Relaxed structures: P63/mmc Cr2AlC(0001) on P41212 TeO2(110)

14 cells of Cr2AlC(0001) on 2 of TeO2(110), with [5-4-10] along [001]; the film is strained by +4.4% and +1.7% in the plane and −2.5% along its normal. The learned potential PET-MAD placed the film on the substrate, for up to three pairs of terminations. DFT then relaxed up to 6 Å on each side of the interface, with the rest of the substrate held and the rest of the film rigid, and the same atoms of each slab alone.

The interface (28 Al, 28 C, 56 Cr, 96 O and 48 Te atoms), relaxed in r2SCAN+rVV10:
256
Lattice="0 7.6001 0 -13.5083 0 0 0 0 46.08" pbc="T T F"
O -8.707 0.999 6.58
O -1.953 0.999 6.58
Te -13.436 0.448 7.044
Te -6.682 0.448 7.044
Te -10.224 1.982 7.048
Te -3.47 1.982 7.048
O -11.292 0.449 7.313
O -4.538 0.449 7.313
O -13.38 1.951 8.156
O -6.626 1.951 8.156
O -7.098 6.646 8.182
O -0.343 6.646 8.182
O -9.777 2.397 8.859
O -3.023 2.397 8.859
O -10.597 5.323 8.922
O -3.843 5.323 8.922
O -8.072 4.394 9.667
O -1.318 4.394 9.667
O -12.178 3.455 10.009
O -5.424 3.455 10.009
Te -10.144 4.003 10.085
Te -3.39 4.003 10.085
Te -6.894 5.776 10.178
Te -0.14 5.776 10.178
Te -13.394 2.041 10.284
Te -6.64 2.041 10.284
Te -10.146 7.571 10.374
Te -3.392 7.571 10.374
O -12.237 0.549 10.452
O -5.483 0.549 10.452
O -8.149 7.1 10.735
O -1.395 7.1 10.735
O -9.803 1.386 11.598
O -3.049 1.386 11.598
O -10.64 6.176 11.583
O -3.886 6.176 11.583
O -7.152 5.154 12.217
O -0.398 5.154 12.217
O -13.082 2.323 12.358
O -6.328 2.323 12.358
O -8.795 3.311 13.224
O -2.041 3.311 13.224
O -11.467 4.289 13.224
O -4.713 4.289 13.224
Te -6.754 3.8 13.477
Te 0 3.8 13.477
Te -9.977 1.9 13.631
Te -3.223 1.9 13.631
Te -10.286 5.7 13.631
Te -3.531 5.7 13.631
Te -6.754 0 13.786
Te 0 0 13.786
O -8.795 0.489 14.039
O -2.041 0.489 14.039
O -11.467 7.111 14.039
O -4.713 7.111 14.039
O -13.101 1.411 14.967
O -6.347 1.411 14.967
O -7.161 6.189 14.967
O -0.407 6.189 14.967
O -9.724 2.389 15.672
O -2.97 2.389 15.672
O -10.539 5.211 15.672
O -3.784 5.211 15.672
O -12.172 3.311 16.601
O -5.418 3.311 16.601
O -8.09 4.289 16.601
O -1.336 4.289 16.601
Te -10.131 3.8 16.854
Te -3.377 3.8 16.854
Te -13.354 1.9 17.008
Te -6.6 1.9 17.008
Te -6.909 5.7 17.008
Te -0.154 5.7 17.008
Te -10.131 0 17.163
Te -3.377 0 17.163
O -12.172 0.489 17.416
O -5.418 0.489 17.416
O -8.09 7.111 17.416
O -1.336 7.111 17.416
O -9.724 1.411 18.344
O -2.97 1.411 18.344
O -10.539 6.189 18.344
O -3.784 6.189 18.344
O -13.101 2.389 19.05
O -6.347 2.389 19.05
O -7.161 5.211 19.05
O -0.407 5.211 19.05
O -8.795 3.311 19.978
O -2.041 3.311 19.978
O -11.467 4.289 19.978
O -4.713 4.289 19.978
Te -6.754 3.8 20.231
Te 0 3.8 20.231
Te -9.977 1.9 20.385
Te -3.223 1.9 20.385
Te -10.286 5.7 20.385
Te -3.531 5.7 20.385
Te -6.754 0 20.54
Te 0 0 20.54
O -8.795 0.489 20.793
O -2.041 0.489 20.793
O -11.467 7.111 20.793
O -4.713 7.111 20.793
O -6.339 1.438 21.637
O -13.073 1.432 21.72
O -0.397 6.231 21.78
O -7.137 6.207 21.852
O -9.711 2.505 22.41
O -2.846 2.471 22.354
O -3.857 5.095 22.408
O -10.339 5.33 22.422
O -12.164 3.599 23.214
O -5.449 3.172 23.455
Te -10.201 3.877 23.612
Te -13.408 2.197 23.68
Te -3.568 3.618 23.65
O -7.993 4.322 23.66
Te -6.788 5.749 23.726
Te -6.71 1.732 23.804
Te -13.28 6.357 23.836
Te -3.217 0.087 24.036
O -1.073 0.138 24.022
O -5.476 0.336 24.029
O -1.155 4.926 23.986
Te -9.951 0.072 24.116
O -12.143 0.972 24.302
O -7.956 7.066 24.386
O -3.188 1.791 24.867
O -10.588 6.329 25.173
O -9.47 1.457 25.282
O -3.232 6.544 25.468
O -0.038 3.132 25.746
O -6.686 2.153 25.779
O -13.407 6.038 25.873
Te -1.154 4.624 25.956
Te -8.216 3.015 26.602
O -7.046 4.423 27.229
Te -5.489 7.569 27.299
Te -11.581 1.064 27.358
O -4.816 3.383 28.323
O -10.833 4.537 28.349
O -0.292 4.96 28.328
Al -6.263 4.402 28.826
Al -12.186 5.424 29.235
Al -5.218 1.857 29.263
Al -11.151 2.936 29.31
O -7.694 5.612 29.314
Al -2.3 1.296 29.402
Al -8.236 2.284 29.375
Al -0.613 3.437 29.399
Al -3.453 3.841 29.403
Al -9.436 5.037 29.401
Al -1.353 6.08 29.418
Al -7.124 7.342 29.403
Al -10.281 0.208 29.515
Al -13.05 0.743 29.514
Al -4.351 6.666 29.479
Cr -6.632 2.824 31.323
Cr -8.55 0.673 31.372
Cr -3.694 2.267 31.416
Cr -9.514 3.365 31.363
Cr -12.435 3.897 31.398
Cr -1.805 4.464 31.414
Cr -4.68 5.029 31.383
Cr -7.597 5.56 31.399
Cr -10.492 6.124 31.404
Cr -13.371 6.653 31.401
Cr -2.743 7.2 31.4
Cr -5.637 0.114 31.453
Cr -11.461 1.212 31.51
Cr -0.828 1.758 31.485
C -6.934 1.22 32.412
C -9.832 1.755 32.447
C -5.018 3.376 32.383
C -7.904 3.917 32.383
C -10.809 4.468 32.405
C -0.19 5.008 32.426
C -3.088 5.555 32.425
C -5.986 6.088 32.422
C -8.872 6.636 32.414
C -1.145 0.117 32.464
C -4.042 0.66 32.46
C -12.73 2.306 32.495
C -2.127 2.839 32.472
C -11.77 7.18 32.469
Cr -8.223 2.295 33.443
Cr -6.306 4.453 33.431
Cr -9.196 4.999 33.45
Cr -10.129 0.116 33.487
Cr -13.064 0.652 33.52
Cr -2.45 1.196 33.501
Cr -5.344 1.772 33.469
Cr -11.106 2.86 33.489
Cr -0.518 3.395 33.496
Cr -3.418 3.926 33.473
Cr -12.093 5.548 33.467
Cr -1.478 6.091 33.475
Cr -4.359 6.622 33.478
Cr -7.277 7.182 33.466
Al -5.663 0.108 35.524
Al -8.558 0.651 35.524
Al -11.452 1.193 35.524
Al -0.839 1.736 35.524
Al -3.733 2.279 35.524
Al -6.628 2.822 35.524
Al -9.523 3.365 35.524
Al -12.417 3.908 35.524
Al -1.804 4.451 35.524
Al -4.698 4.994 35.524
Al -7.593 5.536 35.524
Al -10.487 6.079 35.524
Al -13.382 6.622 35.524
Al -2.768 7.165 35.524
Cr -10.166 0.117 37.591
Cr -13.06 0.66 37.591
Cr -2.447 1.203 37.591
Cr -5.341 1.746 37.591
Cr -8.236 2.289 37.591
Cr -11.13 2.832 37.591
Cr -0.517 3.375 37.591
Cr -3.412 3.917 37.591
Cr -6.306 4.46 37.591
Cr -9.201 5.003 37.591
Cr -12.095 5.546 37.591
Cr -1.482 6.089 37.591
Cr -4.376 6.632 37.591
Cr -7.271 7.175 37.591
C -1.156 0.12 38.657
C -4.051 0.663 38.657
C -6.945 1.206 38.657
C -9.84 1.748 38.657
C -12.734 2.291 38.657
C -2.121 2.834 38.657
C -5.015 3.377 38.657
C -7.91 3.92 38.657
C -10.805 4.463 38.657
C -0.191 5.006 38.657
C -3.086 5.548 38.657
C -5.98 6.091 38.657
C -8.875 6.634 38.657
C -11.77 7.177 38.657
Cr -5.655 0.125 39.601
Cr -8.549 0.668 39.601
Cr -11.444 1.211 39.601
Cr -0.83 1.754 39.601
Cr -3.725 2.296 39.601
Cr -6.62 2.839 39.601
Cr -9.514 3.382 39.601
Cr -12.409 3.925 39.601
Cr -1.795 4.468 39.601
Cr -4.69 5.011 39.601
Cr -7.584 5.554 39.601
Cr -10.479 6.096 39.601
Cr -13.374 6.639 39.601
Cr -2.76 7.182 39.601

The strained slab of P63/mmc Cr2AlC(0001) alone (28 Al, 28 C and 56 Cr atoms), relaxed in r2SCAN+rVV10:
112
Lattice="0 7.6001 0 -13.5083 0 0 0 0 24" pbc="T T F"
Al -10.366 0.027 6.932
Al -13.266 0.564 6.93
Al -2.642 1.114 6.932
Al -5.552 1.648 6.928
Al -8.434 2.197 6.931
Al -11.338 2.734 6.931
Al -0.71 3.286 6.931
Al -3.624 3.819 6.928
Al -6.501 4.371 6.932
Al -9.407 4.906 6.931
Al -12.291 5.457 6.932
Al -1.693 5.994 6.93
Al -4.571 6.543 6.933
Al -7.479 7.08 6.929
Cr -5.86 0.022 8.969
Cr -8.754 0.566 8.97
Cr -11.649 1.108 8.97
Cr -1.033 1.652 8.97
Cr -3.931 2.193 8.968
Cr -6.824 2.737 8.969
Cr -9.719 3.279 8.969
Cr -12.612 3.823 8.97
Cr -2 4.365 8.967
Cr -4.894 4.909 8.97
Cr -7.789 5.451 8.968
Cr -10.682 5.995 8.97
Cr -0.07 6.537 8.968
Cr -2.963 7.08 8.97
C -1.358 0.019 10.003
C -4.253 0.562 10.003
C -7.148 1.105 10.003
C -10.042 1.648 10.003
C -12.937 2.191 10.003
C -2.324 2.733 10.001
C -5.218 3.276 10.002
C -8.112 3.819 10.002
C -11.007 4.362 10.003
C -0.394 4.905 10.002
C -3.288 5.447 10.002
C -6.183 5.991 10.002
C -9.077 6.533 10.003
C -11.972 7.076 10.003
Cr -10.366 0.018 11.043
Cr -13.261 0.56 11.042
Cr -2.647 1.104 11.042
Cr -5.542 1.646 11.042
Cr -8.436 2.19 11.042
Cr -11.331 2.732 11.042
Cr -0.717 3.275 11.042
Cr -3.611 3.817 11.041
Cr -6.506 4.361 11.042
Cr -9.4 4.902 11.042
Cr -12.296 5.447 11.042
Cr -1.682 5.988 11.041
Cr -4.576 6.532 11.042
Cr -7.471 7.074 11.042
Al -5.867 0.003 13.09
Al -8.762 0.546 13.09
Al -11.656 1.089 13.09
Al -1.043 1.632 13.09
Al -3.937 2.175 13.09
Al -6.832 2.717 13.09
Al -9.727 3.26 13.09
Al -12.621 3.803 13.09
Al -2.008 4.346 13.09
Al -4.902 4.889 13.09
Al -7.797 5.432 13.09
Al -10.691 5.975 13.09
Al -0.078 6.518 13.09
Al -2.972 7.06 13.09
Cr -10.37 0.013 15.157
Cr -13.264 0.556 15.157
Cr -2.651 1.099 15.157
Cr -5.545 1.641 15.157
Cr -8.44 2.184 15.157
Cr -11.335 2.727 15.157
Cr -0.721 3.27 15.157
Cr -3.616 3.813 15.157
Cr -6.51 4.356 15.157
Cr -9.405 4.899 15.157
Cr -12.3 5.442 15.157
Cr -1.686 5.984 15.157
Cr -4.58 6.527 15.157
Cr -7.475 7.07 15.157
C -1.36 0.015 16.223
C -4.255 0.558 16.223
C -7.149 1.101 16.223
C -10.044 1.644 16.223
C -12.938 2.187 16.223
C -2.325 2.73 16.223
C -5.22 3.272 16.223
C -8.114 3.815 16.223
C -11.009 4.358 16.223
C -0.395 4.901 16.223
C -3.29 5.444 16.223
C -6.184 5.987 16.223
C -9.079 6.53 16.223
C -11.974 7.073 16.223
Cr -5.859 0.021 17.167
Cr -8.753 0.563 17.167
Cr -11.648 1.106 17.167
Cr -1.034 1.649 17.167
Cr -3.929 2.192 17.167
Cr -6.824 2.735 17.167
Cr -9.718 3.278 17.167
Cr -12.613 3.821 17.167
Cr -1.999 4.363 17.167
Cr -4.894 4.906 17.167
Cr -7.789 5.449 17.167
Cr -10.683 5.992 17.167
Cr -0.069 6.535 17.167
Cr -2.964 7.078 17.167

The interface (28 Al, 28 C, 56 Cr, 96 O and 48 Te atoms), relaxed in r2SCAN+rVV10:
256
Lattice="0 7.6001 0 -13.5083 0 0 0 0 48" pbc="T T F"
O -8.369 2.938 7.396
O -1.615 2.938 7.396
Te -9.871 2.231 8.092
Te -3.117 2.231 8.092
Te -7.262 7.58 8.201
Te -0.508 7.58 8.201
O -9.163 0.399 8.398
O -2.409 0.399 8.398
O -13.187 1.213 9.318
O -6.433 1.213 9.318
O -7.305 6.059 9.268
O -0.55 6.059 9.268
O -9.71 2.478 10.001
O -2.956 2.478 10.001
O -10.588 5.314 10.104
O -3.834 5.314 10.104
O -12.237 3.252 10.873
O -5.483 3.252 10.873
O -8.152 4.215 11.126
O -1.398 4.215 11.126
Te -10.238 3.938 11.252
Te -3.483 3.938 11.252
Te -6.966 5.653 11.349
Te -0.212 5.653 11.349
Te -13.419 1.886 11.392
Te -6.665 1.886 11.392
Te -10.203 7.555 11.522
Te -3.449 7.555 11.522
O -12.25 0.441 11.822
O -5.496 0.441 11.822
O -8.158 7.076 11.75
O -1.403 7.076 11.75
O -9.763 1.356 12.741
O -3.009 1.356 12.741
O -10.59 6.146 12.739
O -3.836 6.146 12.739
O -13.097 2.395 13.406
O -6.343 2.395 13.406
O -7.132 5.246 13.449
O -0.378 5.246 13.449
O -8.795 3.311 14.363
O -2.041 3.311 14.363
O -11.467 4.289 14.363
O -4.713 4.289 14.363
Te -6.754 3.8 14.616
Te 0 3.8 14.616
Te -9.977 1.9 14.77
Te -3.223 1.9 14.77
Te -10.286 5.7 14.77
Te -3.531 5.7 14.77
Te -6.754 0 14.924
Te 0 0 14.924
O -8.795 0.489 15.177
O -2.041 0.489 15.177
O -11.467 7.111 15.177
O -4.713 7.111 15.177
O -13.101 1.411 16.106
O -6.347 1.411 16.106
O -7.161 6.189 16.106
O -0.407 6.189 16.106
O -9.724 2.389 16.811
O -2.97 2.389 16.811
O -10.539 5.211 16.811
O -3.784 5.211 16.811
O -12.172 3.311 17.74
O -5.418 3.311 17.74
O -8.09 4.289 17.74
O -1.336 4.289 17.74
Te -10.131 3.8 17.993
Te -3.377 3.8 17.993
Te -13.354 1.9 18.147
Te -6.6 1.9 18.147
Te -6.909 5.7 18.147
Te -0.154 5.7 18.147
Te -10.131 0 18.302
Te -3.377 0 18.302
O -12.172 0.489 18.555
O -5.418 0.489 18.555
O -8.09 7.111 18.555
O -1.336 7.111 18.555
O -9.724 1.411 19.483
O -2.97 1.411 19.483
O -10.539 6.189 19.483
O -3.784 6.189 19.483
O -13.101 2.389 20.188
O -6.347 2.389 20.188
O -7.161 5.211 20.188
O -0.407 5.211 20.188
O -8.795 3.311 21.117
O -2.041 3.311 21.117
O -11.467 4.289 21.117
O -4.713 4.289 21.117
Te -6.754 3.8 21.37
Te 0 3.8 21.37
Te -9.977 1.9 21.524
Te -3.223 1.9 21.524
Te -10.286 5.7 21.524
Te -3.531 5.7 21.524
Te -6.754 0 21.678
Te 0 0 21.678
O -8.795 0.489 21.931
O -2.041 0.489 21.931
O -11.467 7.111 21.931
O -4.713 7.111 21.931
O -13.09 1.424 22.841
O -7.196 6.118 22.756
O -6.351 1.367 22.924
O -0.395 6.182 22.86
O -10.521 5.204 23.547
O -2.953 2.37 23.642
O -9.657 2.45 23.584
O -3.748 5.259 23.614
O -5.409 3.363 24.366
O -12.15 3.297 24.508
O -1.366 4.296 24.592
O -8.049 4.383 24.71
Te -10.137 3.84 24.796
Te -3.412 3.811 24.777
Te -6.852 5.842 24.833
Te -13.335 1.872 24.935
Te -6.588 1.976 24.914
Te -3.368 0.015 25.004
Te -0.151 5.702 25.002
Te -10.188 7.499 24.955
O -8.039 7.282 25.086
O -12.197 0.416 25.297
O -1.357 7.134 25.271
O -5.361 0.635 25.402
O -10.408 6.06 26.083
O -3.696 6.271 26.335
O -9.84 1.141 26.416
O -2.963 1.119 26.523
O -13.122 2.404 26.936
O -6.268 2.788 26.932
O -6.784 5.683 26.876
O -0.289 5.202 27.007
Te -1.038 3.517 27.628
Te -6.901 4.184 28.022
Te -9.202 0.115 28.064
Te -3.063 7.303 28.081
O -13.39 0.011 28.933
O -3.838 4.222 28.928
O -11.57 5.421 28.938
O -6.142 0.609 28.965
Cr -1.418 0.461 29.976
Cr -2.739 5.359 30.038
Cr -13.024 6.08 30.034
Cr -4.635 0.03 30.067
Cr -12.312 0.972 30.103
Cr -9.317 1.534 30.139
Cr -11.289 4.009 30.08
Cr -8.273 4.274 30.115
Cr -5.38 4.72 30.069
Cr -10.415 6.467 30.067
Cr -7.232 7.206 30.118
Cr -6.417 1.995 30.188
Cr -3.557 2.842 30.162
Cr -0.639 3.288 30.163
C -10.938 2.178 30.936
C -3.233 1.072 30.997
C -7.066 5.429 31.049
C -1.307 6.511 31.019
C -0.302 1.645 31.125
C -8.031 2.66 31.1
C -12.87 4.34 31.142
C -9.91 4.868 31.074
C -4.202 5.978 31.116
C -8.981 7.574 31.118
C -5.172 3.193 31.185
C -2.219 3.785 31.162
C -11.89 7.055 31.236
C -6.101 0.513 31.412
Cr -10.625 0.552 32.126
Cr -1.945 2.069 32.078
Cr -12.45 2.698 32.07
Cr -9.677 3.236 32.083
Cr -0.975 4.979 32.056
Cr -8.673 5.949 32.082
Cr -2.877 7.058 32.062
Cr -7.772 1.06 32.215
Cr -4.731 1.615 32.183
Cr -6.741 3.79 32.164
Cr -3.832 4.334 32.219
Cr -11.59 5.385 32.22
Cr -5.778 6.394 32.152
Cr -0.018 7.591 32.196
Al -1.627 0.518 34.207
Al -12.209 1.065 34.214
Al -9.346 1.619 34.222
Al -6.413 2.149 34.229
Al -3.493 2.674 34.227
Al -0.626 3.23 34.201
Al -11.236 3.744 34.21
Al -8.383 4.306 34.201
Al -5.472 4.839 34.23
Al -2.53 5.432 34.205
Al -13.2 5.93 34.218
Al -10.249 6.506 34.206
Al -7.399 6.989 34.22
Al -4.46 7.535 34.217
Cr -10.606 0.524 36.262
Cr -7.711 1.067 36.262
Cr -4.816 1.61 36.262
Cr -1.922 2.152 36.262
Cr -12.535 2.695 36.262
Cr -9.641 3.238 36.262
Cr -6.746 3.781 36.262
Cr -3.852 4.324 36.262
Cr -0.957 4.867 36.262
Cr -11.57 5.41 36.262
Cr -8.676 5.952 36.262
Cr -5.781 6.495 36.262
Cr -2.887 7.038 36.262
Cr -13.5 7.581 36.262
C -6.104 0.527 37.312
C -3.21 1.07 37.312
C -0.315 1.613 37.312
C -10.929 2.156 37.312
C -8.034 2.699 37.312
C -5.139 3.242 37.312
C -2.245 3.784 37.312
C -12.858 4.327 37.312
C -9.964 4.87 37.312
C -7.069 5.413 37.312
C -4.175 5.956 37.312
C -1.28 6.499 37.312
C -11.894 7.042 37.312
C -8.999 7.585 37.312
Cr -1.604 0.531 38.332
Cr -12.218 1.074 38.332
Cr -9.323 1.617 38.332
Cr -6.429 2.16 38.332
Cr -3.534 2.703 38.332
Cr -0.64 3.245 38.332
Cr -11.253 3.788 38.332
Cr -8.359 4.331 38.332
Cr -5.464 4.874 38.332
Cr -2.569 5.417 38.332
Cr -13.183 5.96 38.332
Cr -10.288 6.503 38.332
Cr -7.394 7.046 38.332
Cr -4.499 7.588 38.332
Al -10.61 0.529 40.458
Al -7.715 1.072 40.458
Al -4.821 1.615 40.458
Al -1.926 2.158 40.458
Al -12.54 2.7 40.458
Al -9.645 3.243 40.458
Al -6.75 3.786 40.458
Al -3.856 4.329 40.458
Al -0.961 4.872 40.458
Al -11.575 5.415 40.458
Al -8.68 5.958 40.458
Al -5.785 6.5 40.458
Al -2.891 7.043 40.458
Al -13.505 7.586 40.458

The strained slab of P63/mmc Cr2AlC(0001) alone (28 Al, 28 C and 56 Cr atoms), relaxed in r2SCAN+rVV10:
112
Lattice="0 7.6001 0 -13.5083 0 0 0 0 24" pbc="T T F"
Cr -1.07 0.148 6.841
Cr -11.683 0.691 6.841
Cr -8.789 1.234 6.841
Cr -5.894 1.777 6.841
Cr -2.999 2.32 6.841
Cr -0.105 2.863 6.841
Cr -10.718 3.406 6.841
Cr -7.824 3.948 6.841
Cr -4.929 4.491 6.841
Cr -2.034 5.034 6.841
Cr -12.648 5.577 6.841
Cr -9.754 6.12 6.841
Cr -6.859 6.663 6.841
Cr -3.964 7.206 6.841
C -5.571 0.144 7.803
C -2.676 0.687 7.803
C -13.29 1.23 7.803
C -10.395 1.773 7.803
C -7.5 2.316 7.803
C -4.606 2.859 7.803
C -1.711 3.402 7.803
C -12.325 3.945 7.803
C -9.43 4.487 7.803
C -6.535 5.03 7.803
C -3.641 5.573 7.803
C -0.746 6.116 7.803
C -11.36 6.659 7.803
C -8.465 7.202 7.803
Cr -10.07 0.142 8.863
Cr -7.176 0.685 8.863
Cr -4.281 1.228 8.863
Cr -1.386 1.771 8.863
Cr -12 2.314 8.863
Cr -9.105 2.857 8.863
Cr -6.211 3.4 8.863
Cr -3.316 3.942 8.863
Cr -0.421 4.485 8.863
Cr -11.035 5.028 8.863
Cr -8.14 5.571 8.863
Cr -5.246 6.114 8.863
Cr -2.351 6.657 8.863
Cr -12.965 7.2 8.863
Al -1.062 0.127 10.922
Al -11.675 0.67 10.922
Al -8.781 1.213 10.922
Al -5.886 1.756 10.922
Al -2.991 2.299 10.922
Al -0.097 2.841 10.922
Al -10.71 3.384 10.922
Al -7.816 3.927 10.922
Al -4.921 4.47 10.922
Al -2.026 5.013 10.922
Al -12.64 5.556 10.922
Al -9.745 6.099 10.922
Al -6.851 6.641 10.922
Al -3.956 7.184 10.922
Cr -10.072 0.139 12.972
Cr -7.177 0.682 12.972
Cr -4.282 1.225 12.972
Cr -1.388 1.768 12.972
Cr -12.001 2.31 12.972
Cr -9.107 2.853 12.972
Cr -6.212 3.396 12.972
Cr -3.318 3.939 12.972
Cr -0.423 4.482 12.972
Cr -11.037 5.025 12.972
Cr -8.142 5.567 12.972
Cr -5.247 6.11 12.972
Cr -2.353 6.653 12.972
Cr -12.966 7.196 12.972
C -5.57 0.142 14.022
C -2.676 0.685 14.022
C -13.289 1.228 14.022
C -10.395 1.771 14.022
C -7.5 2.314 14.022
C -4.605 2.857 14.022
C -1.711 3.4 14.022
C -12.324 3.942 14.022
C -9.43 4.485 14.022
C -6.535 5.028 14.022
C -3.641 5.571 14.022
C -0.746 6.114 14.022
C -11.36 6.657 14.022
C -8.465 7.199 14.022
Cr -1.071 0.146 15.042
Cr -11.684 0.689 15.042
Cr -8.79 1.232 15.042
Cr -5.895 1.775 15.042
Cr -3 2.318 15.042
Cr -0.106 2.861 15.042
Cr -10.719 3.403 15.042
Cr -7.825 3.946 15.042
Cr -4.93 4.489 15.042
Cr -2.035 5.032 15.042
Cr -12.649 5.575 15.042
Cr -9.754 6.118 15.042
Cr -6.86 6.661 15.042
Cr -3.965 7.203 15.042
Al -10.076 0.144 17.168
Al -7.181 0.687 17.168
Al -4.287 1.23 17.168
Al -1.392 1.773 17.168
Al -12.006 2.315 17.168
Al -9.111 2.858 17.168
Al -6.216 3.401 17.168
Al -3.322 3.944 17.168
Al -0.427 4.487 17.168
Al -11.041 5.03 17.168
Al -8.146 5.573 17.168
Al -5.252 6.115 17.168
Al -2.357 6.658 17.168
Al -12.971 7.201 17.168
